Relaxed structures: P42/mnm MoO2(100) on I41/amd YSi2(001)

6 cells of MoO2(100) on 5 of YSi2(001), with [01-1] along [1-10]; the film is strained by +1.1% and −3.1% in the plane and +1.4% along its normal. The learned potential PET-MAD placed the film on the substrate, for up to three pairs of terminations. DFT then relaxed up to 6 Å on each side of the interface, with the rest of the substrate held and the rest of the film rigid, and the same atoms of each slab alone.

The strained slab of P42/mnm MoO2(100) alone (30 Mo and 60 O atoms), relaxed in r2SCAN+rVV10:
90
Lattice="3.9527 3.9527 0 -11.8582 7.9054 0 0 0 25.6" pbc="T T F"
O -0.31 2.326 6.671
O -0.968 5.009 6.669
O -6.239 6.326 6.669
O -1.628 7.597 6.67
O -6.898 8.914 6.671
O -7.556 11.597 6.669
Mo -0.238 3.763 7.949
Mo -5.508 5.08 7.949
Mo -6.826 10.351 7.949
Mo 0.331 1.103 8.013
Mo -0.987 6.373 8.013
Mo -6.257 7.691 8.013
O 1.3 2.717 8.631
O -3.971 4.035 8.632
O 0.619 5.433 8.645
O -4.651 6.75 8.645
O -9.922 8.068 8.644
O -5.288 9.305 8.631
O -1.401 3.413 9.319
O -6.671 4.73 9.319
O -7.989 10.001 9.319
O -0.902 0.732 9.372
O -2.219 6.002 9.372
O -7.49 7.32 9.372
Mo -2.291 1.92 10.375
Mo 2.375 2.961 10.372
Mo -2.896 4.279 10.372
Mo -8.166 5.596 10.372
Mo -3.608 7.191 10.375
Mo -8.879 8.508 10.375
O 0.974 4.139 11.282
O -4.297 5.457 11.282
O -9.567 6.774 11.282
O -3.739 2.796 11.374
O -5.056 8.066 11.374
O -10.327 9.384 11.374
O -1.054 2.165 11.815
O -1.707 4.754 11.804
O -6.977 6.071 11.804
O -2.372 7.436 11.815
O -7.642 8.753 11.815
O -8.294 11.342 11.804
Mo 0.342 1.106 12.839
Mo -0.317 3.741 12.839
Mo -5.587 5.058 12.839
Mo -0.976 6.376 12.839
Mo -6.246 7.693 12.839
Mo -6.905 10.329 12.839
O 1.043 2.694 13.914
O -4.227 4.012 13.914
O 0.384 5.329 13.914
O -4.886 6.647 13.914
O -10.156 7.964 13.914
O -5.545 9.282 13.914
O -0.922 0.708 14.303
O -1.58 3.343 14.303
O -6.851 4.661 14.303
O -2.239 5.979 14.303
O -7.509 7.296 14.303
O -8.168 9.931 14.303
Mo -2.308 1.75 15.294
Mo 2.303 3.068 15.294
Mo -2.967 4.386 15.294
Mo -8.238 5.703 15.294
Mo -3.626 7.021 15.294
Mo -8.896 8.338 15.294
O -3.678 2.796 16.427
O 0.933 4.114 16.427
O -4.337 5.431 16.427
O -9.607 6.749 16.427
O -4.996 8.067 16.427
O -10.266 9.384 16.427
O -1.124 2.128 16.913
O -1.782 4.763 16.913
O -7.053 6.081 16.913
O -2.441 7.399 16.913
O -7.711 8.716 16.913
O -8.37 11.351 16.913
Mo 0.346 1.108 17.747
Mo -0.313 3.743 17.747
Mo -5.583 5.061 17.747
Mo -0.972 6.378 17.747
Mo -6.242 7.696 17.747
Mo -6.901 10.331 17.747
O 0.237 2.479 19.071
O -5.033 3.797 19.071
O -0.422 5.114 19.071
O -5.692 6.432 19.071
O -10.963 7.75 19.071
O -6.351 9.067 19.071
